Relaxed structures from a DFT study of one impact of a neutral 15 eV Ar atom on Si(100)-(2×1), with one F on each dimer atom; incident along the normal, aimed at a point 0.1 Å from the highest Si atom, on a line that passes 0.59 Å from F 1.5 Å above the top and 0.10 Å from Si at the top

They can include metastable forms, forms that only their symmetry keeps from distorting, and reference structures, such as a clean host or a free molecule. Many lattices were held, and may come from another functional. Learned potentials proposed many of the starting structures, and made any amorphous part.

A slab after an impact (16 F, 32 H and 144 Si atoms), relaxed in r2SCAN with the first 64 atoms held:
192
Lattice="10.8715 10.8715 0 -10.8715 10.8715 0 0 0 27.2" pbc="T T F"
H 0.805 0.805 2.004
H 1.912 1.912 2.004
H -1.914 3.522 2
H 3.523 3.523 2.004
H -0.804 4.632 2
H 4.63 4.63 2.004
H -4.63 6.241 2.004
H 0.804 6.24 2
H 6.241 6.241 2.004
H -3.523 7.348 2.004
H 1.914 7.35 2
H 7.348 7.348 2.004
H -7.35 8.957 2
H -1.912 8.959 2.004
H 3.522 8.957 2
H 8.959 8.959 2.004
H -6.24 10.068 2
H -0.806 10.066 2.004
H 4.632 10.068 2
H 10.066 10.066 2.004
H -4.632 11.675 2
H 0.805 11.677 2.004
H 6.24 11.675 2
H -3.522 12.786 2
H 1.912 12.784 2.004
H 7.35 12.786 2
H -1.914 14.393 2
H 3.523 14.395 2.004
H -0.804 15.503 2
H 4.63 15.502 2.004
H 0.804 17.111 2
H 1.914 18.221 2
Si 0 0 2.927
Si -2.718 2.718 2.927
Si 2.718 2.718 2.927
Si -5.436 5.436 2.927
Si 0 5.436 2.927
Si 5.436 5.436 2.927
Si -8.154 8.154 2.927
Si -2.718 8.154 2.927
Si 2.718 8.154 2.927
Si 8.154 8.154 2.927
Si -5.436 10.872 2.927
Si 0 10.872 2.927
Si 5.436 10.872 2.927
Si -2.718 13.589 2.927
Si 2.718 13.589 2.927
Si 0 16.307 2.927
Si -1.359 1.359 4.286
Si -4.077 4.077 4.286
Si 1.359 4.077 4.286
Si -6.795 6.795 4.286
Si -1.359 6.795 4.286
Si 4.077 6.795 4.286
Si -9.513 9.513 4.286
Si -4.077 9.513 4.286
Si 1.359 9.513 4.286
Si 6.795 9.513 4.286
Si -6.795 12.231 4.286
Si -1.359 12.231 4.286
Si 4.077 12.231 4.286
Si -4.077 14.948 4.286
Si 1.359 14.948 4.286
Si -1.359 17.666 4.286
Si -2.703 5.43 5.63
Si 0.003 8.142 5.631
Si -5.472 8.176 5.63
Si -8.166 10.882 5.627
Si -2.742 10.909 5.629
Si 2.726 10.861 5.635
Si -5.446 13.602 5.627
Si 5.443 13.582 5.634
Si -2.711 16.301 5.63
Si 0.006 19.017 5.629
Si -0.003 2.723 5.656
Si 2.713 5.439 5.656
Si 5.443 8.145 5.654
Si 8.161 10.864 5.653
Si 0.011 13.573 5.664
Si 2.733 16.295 5.663
Si -4.129 6.75 6.934
Si -1.323 9.564 6.936
Si -1.372 4.082 7.029
Si 1.353 6.812 7.026
Si -6.833 9.535 6.999
Si 4.073 9.513 7.003
Si -9.506 12.224 7.008
Si 1.383 12.19 7.019
Si 6.791 12.234 7
Si -4.104 12.264 6.999
Si -6.788 14.941 7.008
Si -1.365 14.948 6.996
Si 4.107 14.918 7.02
Si -4.055 17.642 7
Si 1.354 17.666 6.995
Si -1.337 20.36 6.998
Si -2.988 8.415 8.063
Si -5.548 10.979 8.338
Si -0.005 16.306 8.35
Si -5.382 5.387 8.395
Si 0.046 5.394 8.388
Si 2.725 8.155 8.377
Si 0.04 10.814 8.4
Si 5.432 10.875 8.358
Si 2.761 13.535 8.378
Si -8.144 13.58 8.371
Si -2.735 13.603 8.36
Si 8.149 13.579 8.373
Si -5.396 16.271 8.361
Si -2.678 18.983 8.354
Si 2.699 19.033 8.357
Si 0.035 21.701 8.357
F -2.121 7.563 9.335
Si 6.821 9.498 9.639
Si -4.197 9.611 9.62
Si -1.354 12.214 9.641
Si 1.365 14.917 9.642
Si 4.082 17.641 9.633
Si -1.327 1.337 9.654
Si 1.4 4.05 9.739
Si 4.101 6.764 9.658
Si -4.019 4.046 9.83
Si 1.379 9.447 9.834
Si -9.496 9.499 9.791
Si 4.104 12.195 9.807
Si -6.835 12.265 9.816
Si -4.071 14.925 9.797
Si -1.337 17.636 9.772
Si -1.022 6.456 10.185
Si -5.413 8.113 10.949
Si -2.7 10.825 10.945
Si -0.007 2.688 11.028
Si 5.466 8.134 10.954
Si 8.188 10.845 10.968
Si 0.006 13.561 10.982
Si 2.738 16.267 10.961
Si 2.76 5.447 11.052
Si 2.746 10.825 11.197
Si -8.158 10.863 11.196
Si 5.48 13.545 11.196
Si -5.443 13.59 11.203
Si -2.687 16.277 11.164
Si 0.022 18.988 11.159
Si -2.644 5.254 11.371
Si 0.176 8.074 11.382
Si -4.089 6.812 12.432
Si 6.781 6.827 12.405
Si -6.721 9.425 12.417
Si -1.403 9.507 12.435
Si 9.494 9.528 12.425
Si -4.021 12.128 12.406
Si 1.314 12.243 12.438
Si 4.045 14.96 12.43
Si 1.434 17.574 12.424
Si 1.326 1.411 12.478
Si 4.033 4.111 12.516
Si 4.167 9.402 12.456
Si 6.915 12.147 12.467
Si -1.299 14.863 12.463
Si -1.143 3.957 12.648
Si 1.488 6.59 12.667
Si -3.216 8.623 13.636
Si 7.687 8.62 13.614
Si -4.92 10.326 13.622
Si 5.982 10.329 13.623
Si -0.512 11.342 13.62
Si -2.234 13.036 13.622
Si 2.233 14.049 13.625
Si 0.534 15.767 13.63
Si 4.947 16.779 13.608
Si 3.246 18.485 13.61
Si 2.163 3.257 13.714
Si 5.039 5.903 13.657
Si 3.328 7.598 13.727
Si 10.424 11.291 13.65
Si 8.728 12.998 13.723
Si 0.48 4.955 14.069
F 2.662 2.686 15.14
F 5.549 5.563 15.146
F -7.967 7.966 15.141
F 8.059 8.239 15.132
F -5.293 10.668 15.146
F 5.618 10.684 15.149
F 10.815 10.847 15.147
F -0.159 10.965 15.143
F -2.683 13.333 15.138
F 2.603 13.659 15.14
F 5.296 16.414 15.135
F -2.864 8.251 15.158
F 0.209 16.154 15.156
F 3.102 8.025 15.264
F 8.335 13.257 15.262
